Relaxed structures: Cd0.5625Mg0.4375Se/MgSe0.5Te0.5 on GaSb(001)

Each layer is strained to the substrate's lattice, and an alloy is one quasirandom cell.

Bulk MgSe0.5Te0.5, strained in its (001) plane (16 Mg, 8 Se and 8 Te atoms), relaxed in r2SCAN+rVV10:
32
Lattice="8.6394 0 0 0 8.6394 0 0 0 12.564" pbc="T T T"
Mg 8.52 4.201 0.812
Mg -0.001 0.117 0.923
Mg 4.449 4.317 0.935
Mg 4.322 0.004 1.044
Se 2.119 0.042 2.417
Se 6.524 0.048 2.416
Te 2.122 4.279 2.436
Se 6.53 4.281 2.445
Mg 6.617 6.502 3.791
Mg 6.494 2.147 3.929
Mg 2.032 6.61 3.929
Mg 2.139 2.029 4.055
Se 4.357 2.11 5.406
Se 8.596 2.116 5.434
Te 4.367 6.519 5.413
Se 8.598 6.522 5.433
Mg 8.636 4.318 6.805
Mg 8.523 0.001 6.929
Mg 4.322 4.193 6.915
Mg 4.441 0.119 7.042
Se 6.52 0.027 8.561
Te 2.125 0.066 8.563
Te 2.124 4.3 8.566
Te 6.519 4.25 8.573
Mg 6.455 6.577 10.062
Mg 6.621 2.012 10.218
Mg 2.134 6.506 10.217
Mg 2.045 2.186 10.347
Te 4.373 2.122 11.841
Se 8.609 2.121 11.86
Te 4.347 6.515 11.85
Te 8.568 6.515 11.854

A superlattice of the two layers (13 Cd, 35 Mg, 38 Se and 10 Te atoms), relaxed in r2SCAN:
96
Lattice="8.6394 0 0 0 8.6394 0 0 0 36.5995" pbc="T T T"
Cd 8.628 4.323 0.629
Cd 4.355 0.048 0.718
Cd 8.61 0.004 0.682
Mg 4.33 4.219 0.7
Se 2.193 4.357 2.134
Se 6.447 4.298 2.18
Se 2.148 8.606 2.222
Se 6.497 0.009 2.301
Mg 6.477 6.442 3.645
Cd 2.148 2.186 3.692
Mg 6.492 2.186 3.671
Mg 2.162 6.456 3.654
Se 4.322 6.41 5.077
Se 8.637 6.405 5.075
Se 4.382 2.217 5.152
Se 8.578 2.219 5.175
Mg 4.335 4.335 6.623
Mg 8.624 4.341 6.635
Cd 4.342 8.612 6.591
Cd 8.617 8.603 6.599
Se 2.164 4.324 8.019
Se 6.476 4.386 8.079
Se 2.165 8.634 8.116
Se 6.474 8.583 8.182
Cd 2.172 2.191 9.619
Cd 6.469 2.197 9.613
Cd 2.171 6.448 9.633
Mg 6.466 6.452 9.629
Se 4.373 6.408 11.134
Se 8.585 6.465 11.095
Se 0.001 2.177 11.154
Se 4.319 2.221 11.192
Cd 4.326 8.616 12.634
Mg 4.328 4.336 12.675
Cd 8.62 4.342 12.704
Cd 8.634 8.621 12.656
Se 6.412 4.331 14.21
Se 2.215 4.391 14.162
Se 2.167 8.573 14.191
Se 6.472 8.629 14.207
Cd 2.192 2.172 15.642
Mg 6.454 2.15 15.605
Mg 2.167 6.472 15.699
Mg 6.47 6.491 15.65
Se 8.572 2.145 17.078
Se 4.339 6.503 17.123
Se 8.619 6.497 17.093
Se 4.395 2.139 17.155
Mg 4.43 4.331 18.531
Mg 8.536 4.307 18.475
Mg 8.63 0.026 18.552
Mg 4.329 8.633 18.618
Se 2.136 0.025 20.02
Se 6.505 0.017 20.031
Te 2.141 4.297 20.08
Se 6.504 4.305 20.06
Mg 6.489 2.149 21.529
Mg 6.583 6.491 21.45
Mg 2.052 6.616 21.576
Mg 2.153 2.024 21.664
Se 4.364 2.109 23.039
Se 8.597 2.113 23.049
Te 4.359 6.529 23.096
Se 8.595 6.528 23.067
Mg 8.631 4.315 24.44
Mg 8.519 0.008 24.578
Mg 4.326 4.182 24.568
Mg 4.445 0.14 24.711
Se 6.526 0.042 26.223
Te 2.121 0.053 26.221
Te 2.118 4.284 26.217
Te 6.522 4.271 26.23
Mg 6.476 6.6 27.742
Mg 6.612 2.028 27.876
Mg 2.153 6.489 27.879
Mg 2.037 2.168 28.008
Te 4.366 2.119 29.512
Se 8.598 2.114 29.526
Te 4.36 6.525 29.531
Te 8.588 6.525 29.534
Mg 8.503 4.195 31.04
Mg 8.636 0.127 31.185
Mg 4.457 4.313 31.176
Mg 4.324 0.014 31.308
Se 2.122 0.055 32.693
Se 6.52 0.054 32.699
Te 2.116 4.275 32.652
Se 6.528 4.272 32.7
Mg 6.614 6.487 34.059
Mg 6.477 2.157 34.232
Mg 2.026 6.587 34.165
Mg 2.165 2.065 34.325
Se 8.617 2.139 35.693
Se 4.344 2.184 35.719
Te 4.349 6.441 35.657
Se 8.606 6.506 35.678
